Relaxed structures: P4/mmm MnAl(101) on Fm-3m VN(100)

1 cell of MnAl(101) on 3 of VN(100), with [010] along [011]; the film is strained by +3.9% and −3.2% in the plane and −0.4% along its normal. The learned potential PET-MAD placed the film on the substrate, for up to three pairs of terminations. DFT then relaxed up to 6 Å on each side of the interface, with the rest of the substrate held and the rest of the film rigid, and the same atoms of each slab alone.

The interface (12 Al, 12 Mn, 18 N and 18 V atoms), relaxed in r2SCAN+rVV10:
60
Lattice="2.8987 0 0 0 8.6962 0 0 0 38.4" pbc="T T F"
N 0.005 0.003 7.575
N 0.005 2.902 7.575
N 0.005 5.801 7.575
V 1.45 1.45 7.824
V 1.45 4.349 7.824
V 1.45 7.248 7.824
V 0.002 2.895 9.625
V 0.002 5.794 9.625
V 0.002 8.693 9.625
N 1.453 1.447 9.736
N 1.453 4.346 9.736
N 1.453 7.245 9.736
N 0 0 11.771
V 1.449 1.449 11.771
N 0 2.899 11.771
V 1.449 4.348 11.771
N 0 5.798 11.771
V 1.449 7.247 11.771
N 1.451 4.295 13.804
V 0.002 8.624 13.828
N 1.452 1.403 13.933
V 0.003 2.835 13.864
V 0.002 5.718 13.874
N 1.451 7.194 13.876
N 0.002 2.89 15.939
V 1.451 4.363 15.857
N 0.002 5.832 15.911
N 0.002 0.037 16.021
V 1.451 7.311 16.037
V 1.451 1.458 16.123
N 1.451 4.351 17.825
V 0.002 2.979 18.03
V 0.002 5.732 17.99
V 0.002 0.026 18.056
N 1.451 1.499 18.208
N 1.451 7.239 18.153
Mn 1.451 6.765 20.072
Mn 1.451 2.114 20.16
Al 0.002 4.432 20.48
Al 0.002 0.051 20.838
Al 0.002 6.519 22.489
Al 0.002 2.164 22.571
Mn 1.451 4.346 22.64
Mn 1.451 8.686 22.869
Mn 1.451 1.775 24.834
Al 0.002 3.937 24.809
Mn 1.451 6.114 24.76
Al 0.002 8.27 24.913
Al 0.001 1.345 27.003
Mn 1.451 3.519 27.003
Al 0.001 5.693 27.003
Mn 1.451 7.867 27.003
Mn 1.451 0.849 29.181
Al 0.001 3.023 29.181
Mn 1.451 5.197 29.181
Al 0.001 7.371 29.181
Al 0.001 0.352 31.36
Mn 1.451 2.527 31.36
Al 0.001 4.701 31.36
Mn 1.451 6.875 31.36

The strained slab of P4/mmm MnAl(101) alone (12 Al and 12 Mn atoms), relaxed in r2SCAN+rVV10:
24
Lattice="2.8987 0 0 0 8.6962 0 0 0 24" pbc="T T F"
Al 2.889 0.207 6.446
Al 2.889 4.555 6.446
Mn 1.44 2.392 6.539
Mn 1.44 6.74 6.539
Al 2.889 1.929 8.745
Al 2.889 6.277 8.745
Mn 1.44 4.117 8.751
Mn 1.44 8.465 8.751
Mn 1.44 1.529 10.917
Al 2.889 3.707 10.912
Mn 1.44 5.877 10.917
Al 2.889 8.056 10.912
Al 2.889 1.11 13.089
Mn 1.44 3.284 13.089
Al 2.889 5.458 13.089
Mn 1.44 7.632 13.089
Mn 1.44 0.613 15.268
Al 2.889 2.787 15.268
Mn 1.44 4.962 15.268
Al 2.889 7.136 15.268
Al 2.889 0.117 17.446
Mn 1.44 2.291 17.446
Al 2.889 4.465 17.446
Mn 1.44 6.639 17.446
